Relaxed structures from a DFT study of interstitial O at the coincidence interface of B20 CoSi(001) with Ti(0001)

They can include metastable forms and reference structures, such as a clean host or a free molecule. Learned potentials proposed many of the starting structures, and made any amorphous part.

A periodic cell (Co72OSi72Ti60), relaxed in r2SCAN with the first 39 atoms held:
205
Lattice="8.7644 0 0 -4.3822 13.1466 0 -0.5568 0.8516 22.4265" pbc="T T T"
Ti 0.111 4.222 18.52
Ti 4.551 6.603 18.522
Ti 4.428 11.947 18.452
Ti 4.497 1.356 18.684
Ti 0.084 9.249 18.672
Ti 2.911 4.484 18.986
Ti -1.334 6.698 18.956
Ti -2.708 9.281 19.018
Ti 7.466 1.507 19.138
Ti 1.796 1.921 19.108
Ti 3.014 9.566 19.143
Ti 6.134 4.07 19.152
Ti 1.827 7.018 19.178
Ti 1.752 12.111 19.162
Ti -1.797 12.254 19.228
Si -0.18 3.221 20.836
Si 4.22 3.202 20.804
Co 0.727 5.451 20.755
Co 5.112 5.558 20.763
Si 4.209 7.787 20.784
Co 0.681 0.978 20.904
Co 5.21 1.097 20.881
Si -0.12 7.792 20.871
Co 0.829 9.996 20.851
Co 5.079 10.062 20.914
Si 4.046 12.08 20.899
Si -0.081 12.095 21.037
Si 2.914 1.052 21.503
Si -1.48 5.448 21.462
Si 2.891 5.506 21.492
Si -1.456 9.915 21.501
Co 2.01 3.299 21.65
Co -2.36 7.752 21.628
Co 6.377 3.297 21.727
Co 2.012 7.764 21.725
Si 7.277 1.048 21.767
Si 2.903 9.891 21.763
Co -2.349 12.098 21.817
Co 1.991 12.1 21.922
Co 0.372 5.919 0.527
Co 4.761 5.947 0.513
Co 0.408 1.543 0.604
Co 4.745 1.52 0.559
Si 1.253 3.781 0.564
Si 5.62 3.79 0.57
Si 1.242 8.172 0.644
Si 5.654 8.187 0.613
Co 0.366 10.28 0.666
Co 4.769 10.35 0.681
Si -3.119 12.538 0.711
Si 1.226 12.556 0.729
Si 2.621 1.593 1.42
Co 3.494 3.731 1.441
Si -1.771 5.963 1.352
Si 2.622 5.958 1.394
Si 6.993 1.601 1.454
Co -0.886 3.729 1.458
Co -0.896 8.11 1.487
Co 3.503 8.111 1.513
Si -1.761 10.349 1.487
Si 2.625 10.353 1.545
Co -0.894 12.513 1.551
Co 3.494 12.514 1.583
Co 1.295 4.646 2.731
Co 5.672 4.653 2.723
Co 1.297 0.297 2.822
Co 5.671 0.297 2.823
Si 0.421 2.426 2.824
Si 4.795 2.425 2.816
Si 0.419 6.781 2.78
Si 4.815 6.786 2.79
Co 1.288 9.026 2.795
Co 5.673 9.033 2.788
Si 0.419 11.192 2.872
Si 4.815 11.197 2.885
Si -0.955 4.604 3.593
Si 3.437 4.601 3.599
Co -1.823 6.841 3.648
Si -0.946 8.993 3.632
Si 3.429 0.243 3.679
Si 7.811 0.245 3.694
Co 2.568 2.469 3.69
Co 6.941 2.471 3.694
Co 2.561 6.839 3.652
Si 3.444 8.992 3.652
Co -1.817 11.248 3.724
Co 2.56 11.249 3.735
Co 0.364 5.918 4.915
Co 4.757 5.922 4.927
Co 0.367 1.561 4.996
Co 4.751 1.561 4.995
Si 1.235 3.781 4.992
Si 5.616 3.785 5.002
Si 1.244 8.174 4.981
Si 5.63 8.177 4.998
Co 0.36 10.331 4.989
Co 4.754 10.332 5
Si -3.14 12.571 5.073
Si 1.239 12.572 5.069
Si -1.78 5.971 5.777
Si 2.614 5.963 5.769
Co -0.908 8.145 5.833
Co 3.486 8.135 5.842
Si 2.604 1.607 5.869
Si 6.984 1.607 5.872
Co -0.906 3.728 5.864
Co 3.483 3.729 5.867
Si -1.775 10.394 5.857
Si 2.622 10.389 5.851
Co -0.906 12.533 5.933
Co 3.479 12.525 5.942
Co 1.289 4.654 7.11
Co 5.671 4.656 7.132
Si 0.416 6.808 7.097
Co -3.1 9.065 7.142
Co 1.292 9.068 7.1
Co 1.291 0.3 7.223
Co 5.681 0.297 7.225
Si 4.796 6.81 7.161
Si 0.418 11.219 7.246
Si 0.409 2.431 7.262
Si 4.797 2.433 7.274
Si 4.798 11.215 7.301
Co 2.563 6.827 7.929
Si -0.975 4.61 7.969
Si 3.433 4.623 7.992
Co -1.829 6.895 7.956
Si -0.963 9.015 7.97
Si 3.45 9.018 7.979
Co 2.569 2.491 8.111
Co 2.564 11.219 8.118
Co -1.835 11.255 8.125
Si -0.956 13.386 8.108
Si 3.432 13.377 8.113
Co 6.928 2.499 8.15
Co 0.327 5.952 9.182
Si 1.244 8.162 9.24
Co 4.749 5.939 9.275
Co 0.353 10.267 9.324
Co 0.351 1.572 9.44
Si 1.224 3.846 9.444
Co 4.739 1.545 9.454
Si 5.651 8.146 9.465
Co 4.764 10.281 9.452
Si 5.611 3.798 9.614
Si 1.241 12.491 9.551
Si -3.12 12.55 9.668
Si -1.773 6.034 10.034
Co 3.407 8.037 10.036
Si 2.413 6.013 10.115
Co -0.811 8.064 10.192
Si -1.767 10.201 10.22
Si 2.582 1.625 10.281
Si 6.949 1.62 10.306
Co -0.891 3.813 10.292
Co 3.405 3.933 10.258
Si 2.523 10.212 10.291
Co 3.445 12.402 10.322
Co -0.895 12.502 10.343
Ti 1.396 8.241 11.836
Ti 0.028 5.631 11.91
Ti 0.017 0.556 12.025
Ti 4.48 2.739 12.047
Ti 1.388 3.11 12.047
Ti 5.693 5.254 11.966
Ti 4.384 8.472 12.008
Ti 0.16 10.79 11.964
Ti -3.042 11.222 12.135
Ti 1.302 13.379 12.082
Ti -1.389 8.518 12.437
Ti 7.386 3.091 12.518
Ti 2.912 5.685 12.524
Ti -1.417 13.561 12.517
O 4.543 6.67 12.587
Ti 3.002 11.185 12.613
Ti 7.276 1.069 14.347
Ti 2.971 3.678 14.331
Ti -1.403 6.31 14.261
Ti 1.202 6.833 14.303
Ti 2.867 9.026 14.3
Ti -3.179 9.51 14.325
Ti 1.242 1.541 14.363
Ti 5.637 4.062 14.408
Ti -1.415 11.611 14.388
Ti 1.187 12.039 14.44
Ti 0.295 4.207 14.593
Ti 4.759 6.855 14.557
Ti 0.236 9.461 14.649
Ti 4.612 1.5 14.712
Ti -4.109 12.123 14.718
Ti 2.878 5.695 16.352
Ti -1.594 8.246 16.429
Ti 7.244 3.006 16.497
Ti 2.774 10.906 16.48
Ti -1.569 13.54 16.584
Ti 1.875 3.102 16.714
Ti 6.285 5.601 16.706
Ti 0.224 6.162 16.733
Ti 1.845 8.339 16.743
Ti 0.194 0.909 16.803
Ti 4.484 8.754 16.784
Ti -2.524 10.902 16.787
Ti 1.901 13.555 16.8
Ti 4.521 3.47 16.861
Ti 0.109 11.4 16.904

A periodic cell (Co72OSi72Ti60), relaxed in r2SCAN with the first 39 atoms held:
205
Lattice="8.7644 0 0 -4.3822 13.1466 0 -0.5568 0.8516 22.4265" pbc="T T T"
Ti 0.111 4.222 18.52
Ti 4.551 6.603 18.522
Ti 4.428 11.947 18.452
Ti 4.497 1.356 18.684
Ti 0.084 9.249 18.672
Ti 2.911 4.484 18.986
Ti -1.334 6.698 18.956
Ti -2.708 9.281 19.018
Ti 7.466 1.507 19.138
Ti 1.796 1.921 19.108
Ti 3.014 9.566 19.143
Ti 6.134 4.07 19.152
Ti 1.827 7.018 19.178
Ti 1.752 12.111 19.162
Ti -1.797 12.254 19.228
Si -0.18 3.221 20.836
Si 4.22 3.202 20.804
Co 0.727 5.451 20.755
Co 5.112 5.558 20.763
Si 4.209 7.787 20.784
Co 0.681 0.978 20.904
Co 5.21 1.097 20.881
Si -0.12 7.792 20.871
Co 0.829 9.996 20.851
Co 5.079 10.062 20.914
Si 4.046 12.08 20.899
Si -0.081 12.095 21.037
Si 2.914 1.052 21.503
Si -1.48 5.448 21.462
Si 2.891 5.506 21.492
Si -1.456 9.915 21.501
Co 2.01 3.299 21.65
Co -2.36 7.752 21.628
Co 6.377 3.297 21.727
Co 2.012 7.764 21.725
Si 7.277 1.048 21.767
Si 2.903 9.891 21.763
Co -2.349 12.098 21.817
Co 1.991 12.1 21.922
Co 0.38 5.924 0.528
Co 4.768 5.952 0.513
Co 0.415 1.55 0.603
Co 4.753 1.527 0.559
Si 1.262 3.788 0.567
Si 5.63 3.798 0.573
Si 1.251 8.177 0.645
Si 5.662 8.193 0.613
Co 0.375 10.283 0.666
Co 4.777 10.354 0.678
Si -3.11 12.546 0.71
Si 1.236 12.564 0.727
Si 2.632 1.607 1.419
Co 3.504 3.742 1.445
Si -1.76 5.972 1.353
Si 2.634 5.967 1.396
Si 7.005 1.614 1.454
Co -0.875 3.74 1.462
Co -0.885 8.117 1.489
Co 3.514 8.117 1.514
Si -1.75 10.357 1.485
Si 2.637 10.361 1.544
Co -0.883 12.525 1.549
Co 3.505 12.526 1.581
Co 1.313 4.66 2.737
Co 5.69 4.667 2.728
Co 1.314 0.315 2.818
Co 5.689 0.315 2.819
Si 0.439 2.445 2.824
Si 4.814 2.444 2.817
Si 0.436 6.792 2.784
Si 4.833 6.798 2.793
Co 1.307 9.034 2.794
Co 5.692 9.042 2.786
Si 0.438 11.206 2.864
Si 4.833 11.211 2.877
Si -0.934 4.624 3.602
Si 3.458 4.621 3.607
Si -0.925 9.006 3.63
Si 3.45 0.268 3.673
Si 7.833 0.269 3.689
Co 2.587 2.494 3.69
Co 6.96 2.495 3.696
Co -1.802 6.852 3.652
Co 2.582 6.851 3.656
Si 3.465 9.005 3.65
Co -1.797 11.267 3.713
Co 2.581 11.268 3.726
Co 0.391 5.939 4.928
Co 4.784 5.942 4.938
Co 0.391 1.59 4.997
Co 4.777 1.59 4.994
Si 1.262 3.808 5.008
Si 5.644 3.811 5.016
Si 1.271 8.187 4.98
Si 5.656 8.191 4.997
Co 0.391 10.348 4.975
Co 4.784 10.351 4.989
Si -3.112 12.6 5.062
Si 1.268 12.602 5.056
Si -1.752 5.997 5.796
Si 2.645 5.989 5.787
Co 3.518 8.15 5.842
Co -0.877 8.154 5.831
Si -1.742 10.416 5.835
Si 2.656 10.411 5.835
Si 2.633 1.643 5.867
Si 7.014 1.642 5.873
Co -0.88 3.762 5.884
Co 3.511 3.762 5.882
Co -0.876 12.569 5.913
Co 3.506 12.557 5.929
Co 1.323 4.691 7.133
Si 0.452 6.833 7.125
Co -3.056 9.086 7.127
Co 1.34 9.084 7.086
Co 1.322 0.338 7.209
Co 5.716 0.332 7.213
Co 5.701 4.693 7.157
Si 4.838 6.841 7.188
Si 0.465 11.251 7.201
Si 0.439 2.469 7.273
Si 4.83 2.469 7.279
Si 4.838 11.248 7.261
Si -0.914 9.044 7.936
Si -0.947 4.656 8.005
Si 3.473 4.662 8.021
Co -1.793 6.923 7.998
Co 2.618 6.858 7.962
Si 3.495 9.048 7.969
Co 2.599 2.527 8.117
Co -1.789 11.303 8.064
Co 2.603 11.254 8.087
Si -0.92 13.425 8.088
Si 3.467 13.406 8.105
Co 6.961 2.531 8.157
Co 0.367 5.993 9.228
Si 1.311 8.201 9.238
Co 4.794 5.981 9.337
Co 0.42 10.309 9.255
Co 0.383 1.595 9.441
Co 4.773 1.566 9.447
Co 4.82 10.34 9.374
Si 1.264 3.887 9.474
Si 5.699 8.206 9.481
Si 1.283 12.519 9.523
Si 5.65 3.822 9.633
Si -3.079 12.588 9.634
Si -1.742 6.107 10.149
Co 3.469 8.104 10.078
Si -1.677 10.273 10.103
Si 2.49 6.053 10.187
Co -0.745 8.141 10.167
Si 2.615 1.642 10.268
Si 6.981 1.635 10.31
Co -0.857 3.829 10.3
Co 3.445 3.943 10.267
Si 2.55 10.248 10.263
Co 3.491 12.405 10.311
Co -0.858 12.527 10.328
Ti 1.451 8.211 11.827
Ti 0.124 5.592 11.934
Ti 0.205 10.754 11.932
Ti -0.007 0.516 12.047
Ti 4.479 2.696 12.044
Ti 5.512 5.259 11.978
Ti -2.998 11.176 12.033
Ti 1.383 3.057 12.052
Ti 1.315 13.355 12.063
Ti 4.332 7.99 12.166
Ti -1.373 8.417 12.369
O -3.093 9.288 12.431
Ti 7.346 3.158 12.5
Ti -1.42 13.559 12.507
Ti 2.894 5.619 12.621
Ti 2.971 11.104 12.63
Ti -1.535 6.275 14.179
Ti 7.257 1.069 14.32
Ti 2.949 3.637 14.345
Ti 1.129 6.808 14.307
Ti 2.819 8.914 14.332
Ti 1.22 1.521 14.365
Ti 5.578 4.073 14.398
Ti -3.283 9.467 14.38
Ti -1.443 11.604 14.385
Ti 1.173 12.022 14.429
Ti 0.256 4.197 14.596
Ti 0.193 9.452 14.622
Ti 4.608 1.48 14.716
Ti 4.62 6.748 14.686
Ti -4.137 12.104 14.684
Ti 2.805 5.671 16.405
Ti -1.616 8.232 16.424
Ti 7.217 2.988 16.492
Ti 2.768 10.878 16.467
Ti -1.577 13.527 16.579
Ti 1.854 3.078 16.718
Ti 6.269 5.587 16.704
Ti 0.178 6.15 16.726
Ti 0.181 0.893 16.794
Ti 1.813 8.321 16.751
Ti 4.464 8.726 16.828
Ti -2.548 10.886 16.775
Ti 1.897 13.536 16.79
Ti 4.506 3.476 16.863
Ti 0.099 11.388 16.89

A periodic cell (Co72OSi72Ti60), relaxed in r2SCAN with the first 39 atoms held:
205
Lattice="8.7644 0 0 -4.3822 13.1466 0 -0.5568 0.8516 22.4265" pbc="T T T"
Ti 0.111 4.222 18.52
Ti 4.551 6.603 18.522
Ti 4.428 11.947 18.452
Ti 4.497 1.356 18.684
Ti 0.084 9.249 18.672
Ti 2.911 4.484 18.986
Ti -1.334 6.698 18.956
Ti -2.708 9.281 19.018
Ti 7.466 1.507 19.138
Ti 1.796 1.921 19.108
Ti 3.014 9.566 19.143
Ti 6.134 4.07 19.152
Ti 1.827 7.018 19.178
Ti 1.752 12.111 19.162
Ti -1.797 12.254 19.228
Si -0.18 3.221 20.836
Si 4.22 3.202 20.804
Co 0.727 5.451 20.755
Co 5.112 5.558 20.763
Si 4.209 7.787 20.784
Co 0.681 0.978 20.904
Co 5.21 1.097 20.881
Si -0.12 7.792 20.871
Co 0.829 9.996 20.851
Co 5.079 10.062 20.914
Si 4.046 12.08 20.899
Si -0.081 12.095 21.037
Si 2.914 1.052 21.503
Si -1.48 5.448 21.462
Si 2.891 5.506 21.492
Si -1.456 9.915 21.501
Co 2.01 3.299 21.65
Co -2.36 7.752 21.628
Co 6.377 3.297 21.727
Co 2.012 7.764 21.725
Si 7.277 1.048 21.767
Si 2.903 9.891 21.763
Co -2.349 12.098 21.817
Co 1.991 12.1 21.922
Co 0.371 5.91 0.527
Co 4.759 5.939 0.513
Co 0.409 1.532 0.604
Co 4.744 1.509 0.559
Si 1.251 3.771 0.564
Si 5.618 3.781 0.57
Si 1.24 8.162 0.648
Si 5.651 8.177 0.616
Co 0.365 10.269 0.667
Co 4.767 10.339 0.683
Si -3.123 12.525 0.712
Si 1.223 12.544 0.731
Si 2.619 1.574 1.42
Co 3.492 3.713 1.441
Si -1.774 5.949 1.353
Si 2.62 5.943 1.394
Si 6.989 1.582 1.453
Co -0.887 3.712 1.457
Co -0.898 8.094 1.491
Co 3.501 8.095 1.516
Si -1.765 10.329 1.489
Si 2.621 10.335 1.547
Co -0.895 12.491 1.555
Co 3.492 12.493 1.584
Co 1.293 4.624 2.732
Co 5.667 4.631 2.724
Co 1.295 0.269 2.825
Co 5.668 0.268 2.828
Si 0.416 2.398 2.822
Si 4.79 2.398 2.815
Si 0.415 6.759 2.784
Si 4.81 6.764 2.795
Co 1.285 9.002 2.803
Co 5.67 9.008 2.796
Si 0.414 11.163 2.881
Si 4.81 11.168 2.893
Si -0.961 4.576 3.59
Si 3.433 4.572 3.599
Si -0.952 8.961 3.642
Si 3.425 0.204 3.683
Si 7.805 0.206 3.697
Co 2.567 2.434 3.689
Co 6.935 2.436 3.692
Co -1.828 6.813 3.654
Co 2.558 6.811 3.659
Si 3.439 8.959 3.662
Co -1.819 11.209 3.733
Co 2.556 11.209 3.747
Co 0.359 5.886 4.916
Co 4.75 5.889 4.934
Co 0.365 1.517 4.989
Co 4.748 1.519 4.992
Si 1.233 3.745 4.978
Si 5.608 3.749 4.997
Si 1.239 8.138 4.996
Si 5.62 8.137 5.015
Co 0.357 10.284 5.003
Co 4.747 10.287 5.01
Si -3.146 12.522 5.075
Si 1.232 12.523 5.074
Co -0.911 3.682 5.837
Si -1.792 5.933 5.781
Si 2.612 5.925 5.772
Co -0.919 8.102 5.848
Si 2.6 1.554 5.862
Si 6.975 1.553 5.864
Co 3.479 3.685 5.865
Co 3.477 8.088 5.863
Si -1.783 10.338 5.873
Si 2.614 10.333 5.871
Co -0.908 12.474 5.937
Co 3.474 12.467 5.945
Co 1.29 4.604 7.092
Co 5.649 4.611 7.134
Si 0.411 6.77 7.094
Co 1.289 9.007 7.137
Si 0.405 2.365 7.229
Si 4.782 6.763 7.199
Co 5.658 9.008 7.165
Co -3.095 13.378 7.22
Co 1.287 13.381 7.227
Si 4.791 2.375 7.263
Si 4.789 11.147 7.315
Si 0.409 11.15 7.271
Si -0.979 4.541 7.914
Si 3.427 4.571 7.998
Co -1.852 6.841 7.979
Co 2.558 6.78 7.957
Si -0.977 8.939 8.015
Si 3.443 8.938 8.034
Co 2.571 2.409 8.091
Co 6.922 2.438 8.119
Co -1.837 11.181 8.145
Co 2.556 11.154 8.144
Si -0.956 13.318 8.101
Si 3.417 13.316 8.102
Co 0.312 5.87 9.137
Si 1.232 8.086 9.3
Co 0.337 1.508 9.401
Si 1.205 3.763 9.352
Co 4.735 5.874 9.358
Co 0.338 10.187 9.377
Co 4.733 1.489 9.453
Co 4.748 10.189 9.478
Si 5.601 3.745 9.586
Si 5.661 8.038 9.627
Si 1.231 12.434 9.56
Si -3.139 12.489 9.633
Si -1.761 5.817 9.964
Si 2.343 5.934 10.091
Co -0.872 3.717 10.232
Co 3.35 3.827 10.192
Co -0.837 7.932 10.247
Co 3.406 7.924 10.16
Si 2.553 1.521 10.266
Si 6.934 1.593 10.298
Si -1.784 10.154 10.259
Si 2.534 10.184 10.318
Co 3.448 12.39 10.323
Co -0.917 12.457 10.331
Ti 1.426 3.222 11.94
Ti 0 5.783 11.906
Ti 1.379 8.351 11.91
Ti 0.067 0.631 11.968
Ti 4.639 2.683 12.015
Ti 5.779 6.188 12.039
Ti 4.371 8.701 12.043
Ti 0.148 10.849 11.99
Ti 1.316 13.343 12.064
Ti -3.029 11.304 12.151
O 3.212 3.993 12.268
Ti 3.065 5.971 12.447
Ti 7.377 3.293 12.459
Ti -1.423 8.582 12.462
Ti 3.014 11.224 12.624
Ti -1.37 13.594 12.563
Ti 7.273 1.15 14.29
Ti 1.237 1.611 14.328
Ti 2.999 3.723 14.276
Ti 5.678 4.259 14.34
Ti -1.395 6.449 14.268
Ti 1.24 6.865 14.288
Ti 2.88 9.053 14.328
Ti -3.167 9.53 14.353
Ti -1.408 11.64 14.412
Ti 1.195 12.088 14.454
Ti 0.305 4.264 14.588
Ti 4.673 6.901 14.582
Ti 4.655 1.589 14.696
Ti 0.253 9.496 14.689
Ti -4.112 12.179 14.707
Ti 2.864 5.709 16.372
Ti 7.236 3.05 16.461
Ti -1.563 8.298 16.485
Ti 2.779 10.932 16.484
Ti -1.566 13.582 16.555
Ti 1.88 3.126 16.697
Ti 6.277 5.641 16.694
Ti 0.227 6.185 16.731
Ti 0.194 0.944 16.789
Ti 4.529 3.522 16.831
Ti 1.86 8.354 16.754
Ti 4.497 8.766 16.788
Ti -2.525 10.935 16.79
Ti 1.911 13.594 16.788
Ti 0.114 11.432 16.917

A periodic cell (Co72OSi72Ti60), relaxed in r2SCAN with the first 39 atoms held:
205
Lattice="8.7644 0 0 -4.3822 13.1466 0 -0.5568 0.8516 22.4265" pbc="T T T"
Ti 0.111 4.222 18.52
Ti 4.551 6.603 18.522
Ti 4.428 11.947 18.452
Ti 4.497 1.356 18.684
Ti 0.084 9.249 18.672
Ti 2.911 4.484 18.986
Ti -1.334 6.698 18.956
Ti -2.708 9.281 19.018
Ti 7.466 1.507 19.138
Ti 1.796 1.921 19.108
Ti 3.014 9.566 19.143
Ti 6.134 4.07 19.152
Ti 1.827 7.018 19.178
Ti 1.752 12.111 19.162
Ti -1.797 12.254 19.228
Si -0.18 3.221 20.836
Si 4.22 3.202 20.804
Co 0.727 5.451 20.755
Co 5.112 5.558 20.763
Si 4.209 7.787 20.784
Co 0.681 0.978 20.904
Co 5.21 1.097 20.881
Si -0.12 7.792 20.871
Co 0.829 9.996 20.851
Co 5.079 10.062 20.914
Si 4.046 12.08 20.899
Si -0.081 12.095 21.037
Si 2.914 1.052 21.503
Si -1.48 5.448 21.462
Si 2.891 5.506 21.492
Si -1.456 9.915 21.501
Co 2.01 3.299 21.65
Co -2.36 7.752 21.628
Co 6.377 3.297 21.727
Co 2.012 7.764 21.725
Si 7.277 1.048 21.767
Si 2.903 9.891 21.763
Co -2.349 12.098 21.817
Co 1.991 12.1 21.922
Co 0.381 5.921 0.526
Co 4.769 5.95 0.512
Co 0.417 1.545 0.602
Co 4.753 1.523 0.557
Si 1.262 3.784 0.564
Si 5.63 3.795 0.57
Si 1.251 8.175 0.645
Si 5.662 8.19 0.613
Co 0.375 10.281 0.666
Co 4.777 10.351 0.679
Si -3.111 12.541 0.71
Si 1.235 12.56 0.727
Si 2.633 1.598 1.417
Co 3.505 3.736 1.441
Si -1.76 5.968 1.351
Si 2.634 5.963 1.393
Si 7.005 1.606 1.452
Co -0.875 3.734 1.458
Co -0.885 8.113 1.488
Co 3.514 8.114 1.513
Si -1.75 10.352 1.485
Si 2.637 10.356 1.544
Co -0.883 12.516 1.549
Co 3.505 12.518 1.581
Co 1.313 4.653 2.732
Co 5.69 4.66 2.723
Co 1.316 0.303 2.818
Co 5.69 0.303 2.819
Si 0.44 2.434 2.819
Si 4.814 2.433 2.812
Si 0.437 6.787 2.781
Si 4.833 6.792 2.789
Co 1.306 9.029 2.796
Co 5.692 9.036 2.788
Si 0.437 11.197 2.869
Si 4.833 11.201 2.88
Si -0.934 4.615 3.594
Si 3.459 4.611 3.599
Co -1.802 6.847 3.649
Si -0.926 8.998 3.632
Si 3.451 0.252 3.674
Si 7.833 0.254 3.689
Co 2.589 2.479 3.684
Co 6.961 2.482 3.689
Co 2.582 6.845 3.652
Si 3.465 8.997 3.652
Co -1.796 11.253 3.717
Co 2.581 11.254 3.731
Co 0.391 5.93 4.919
Co 4.785 5.933 4.93
Co 0.395 1.573 4.988
Co 4.78 1.572 4.988
Si 1.262 3.794 4.99
Si 5.644 3.798 5.002
Si 1.272 8.18 4.984
Si 5.656 8.183 5.001
Co 0.39 10.334 4.984
Co 4.784 10.336 4.994
Si -3.112 12.58 5.063
Si 1.267 12.582 5.06
Si -1.751 5.987 5.785
Si 2.646 5.976 5.773
Co -0.878 8.149 5.838
Co 3.516 8.138 5.845
Si -1.746 10.4 5.847
Si 2.655 10.391 5.843
Si 2.637 1.62 5.859
Si 7.015 1.622 5.862
Co -0.878 3.747 5.864
Co 3.513 3.744 5.862
Co -0.874 12.544 5.921
Co 3.508 12.535 5.929
Co 1.324 4.671 7.107
Co 5.702 4.679 7.136
Si 0.452 6.821 7.109
Co -3.059 9.068 7.142
Co 1.336 9.072 7.105
Co 1.33 0.31 7.206
Co 5.717 0.313 7.214
Si 0.447 2.446 7.245
Si 4.838 6.825 7.177
Si 0.458 11.23 7.23
Si 4.834 2.453 7.264
Si 4.835 11.221 7.28
Co 2.61 6.836 7.949
Si -0.946 4.642 7.971
Si 3.477 4.644 7.987
Co -1.793 6.914 7.989
Si -0.915 9.032 7.96
Si 3.497 9.005 7.994
Co 2.608 2.504 8.097
Co 6.968 2.526 8.127
Co 2.606 11.221 8.088
Co -1.794 11.269 8.094
Si -0.918 13.402 8.096
Si 3.474 13.387 8.091
Co 0.366 5.968 9.193
Co 4.794 5.951 9.315
Si 1.31 8.171 9.251
Co 0.414 10.293 9.313
Co 0.408 1.576 9.411
Co 4.78 1.574 9.44
Si 1.266 3.859 9.417
Co 4.811 10.281 9.423
Si 5.699 8.15 9.516
Si 1.288 12.536 9.505
Si 5.66 3.807 9.641
Si -3.067 12.556 9.659
Si 2.444 5.996 10.149
Si -1.719 6.059 10.105
Co 3.468 8.005 10.117
Si -1.736 10.223 10.149
Co 3.442 3.934 10.23
Co -0.741 8.108 10.182
Si 2.586 10.197 10.225
Si 2.622 1.625 10.265
Si 7.035 1.659 10.253
Co -0.837 3.838 10.268
Co 3.498 12.404 10.276
Co -0.855 12.514 10.324
Ti 1.423 8.222 11.848
Ti 5.511 5.349 11.949
Ti 0.116 5.627 11.943
Ti 0.025 0.538 12.001
Ti 1.367 3.097 12.009
Ti -0.011 10.704 12.004
Ti 1.384 13.555 12.013
Ti 4.372 2.799 12.061
Ti 4.431 8.318 12.12
Ti -2.967 11.18 12.125
Ti -1.446 8.37 12.368
Ti 7.317 3.175 12.454
Ti 3.103 11.039 12.547
Ti -1.439 13.552 12.519
Ti 2.946 5.791 12.571
O 1.392 11.798 12.637
Ti -1.531 6.309 14.195
Ti 2.926 3.722 14.308
Ti 1.141 6.804 14.306
Ti 2.862 8.937 14.303
Ti -3.187 9.448 14.307
Ti 7.286 1.156 14.361
Ti 1.252 1.553 14.351
Ti 5.572 4.119 14.371
Ti -1.498 11.578 14.448
Ti 1.098 12.045 14.512
Ti 0.228 4.202 14.582
Ti 4.632 6.807 14.613
Ti 4.581 1.518 14.682
Ti 0.183 9.411 14.727
Ti -4.165 12.115 14.678
Ti 2.823 5.686 16.392
Ti 7.211 3.019 16.509
Ti -1.608 8.241 16.478
Ti 2.746 10.883 16.471
Ti -1.576 13.529 16.592
Ti 1.852 3.094 16.698
Ti 6.253 5.606 16.693
Ti 0.184 6.155 16.722
Ti 0.174 0.901 16.781
Ti 1.833 8.311 16.753
Ti 4.467 8.732 16.79
Ti -2.568 10.892 16.786
Ti 1.878 13.551 16.79
Ti 4.499 3.484 16.851
Ti 0.081 11.389 16.96
